Relaxed structures: I4/mmm In(001) on P-31m CaSb2O6(10-12)

10 cells of In(001) on 2 of CaSb2O6(10-12), with [3-10] along [10-1-1]; the film is strained by +0.5% and −0.8% in the plane and +0.7% along its normal. The learned potential PET-MAD placed the film on the substrate, for up to three pairs of terminations. DFT then relaxed up to 6 Å on each side of the interface, with the rest of the substrate held and the rest of the film rigid, and the same atoms of each slab alone.

The strained slab of I4/mmm In(001) alone (In50), relaxed in r2SCAN+rVV10:
50
Lattice="0 10.3765 0 -10.5058 0 0 0 0 23.04" pbc="T T F"
In -3.046 0.612 6.807
In -10.4 1.65 6.807
In -7.248 2.687 6.807
In -4.097 3.725 6.807
In -0.945 4.763 6.807
In -8.299 5.8 6.807
In -5.147 6.838 6.807
In -1.996 7.876 6.807
In -9.35 8.913 6.807
In -6.198 9.951 6.807
In -8.299 0.609 9.174
In -5.147 1.646 9.174
In -1.996 2.684 9.174
In -9.35 3.722 9.174
In -6.198 4.759 9.174
In -3.046 5.797 9.174
In -10.4 6.835 9.174
In -7.248 7.872 9.174
In -4.097 8.91 9.174
In -0.945 9.948 9.174
In -3.046 0.611 11.52
In -10.4 1.649 11.52
In -7.248 2.687 11.52
In -4.096 3.724 11.52
In -0.945 4.762 11.52
In -8.299 5.8 11.52
In -5.147 6.837 11.52
In -1.995 7.875 11.52
In -9.349 8.913 11.52
In -6.198 9.95 11.52
In -8.298 0.604 13.866
In -5.146 1.642 13.866
In -1.995 2.679 13.866
In -9.349 3.717 13.866
In -6.197 4.755 13.866
In -3.045 5.792 13.866
In -10.399 6.83 13.866
In -7.247 7.867 13.866
In -4.096 8.905 13.866
In -0.944 9.943 13.866
In -3.045 0.61 16.233
In -10.399 1.647 16.233
In -7.247 2.685 16.233
In -4.095 3.723 16.233
In -0.944 4.76 16.233
In -8.298 5.798 16.233
In -5.146 6.835 16.233
In -1.994 7.873 16.233
In -9.348 8.911 16.233
In -6.197 9.948 16.233
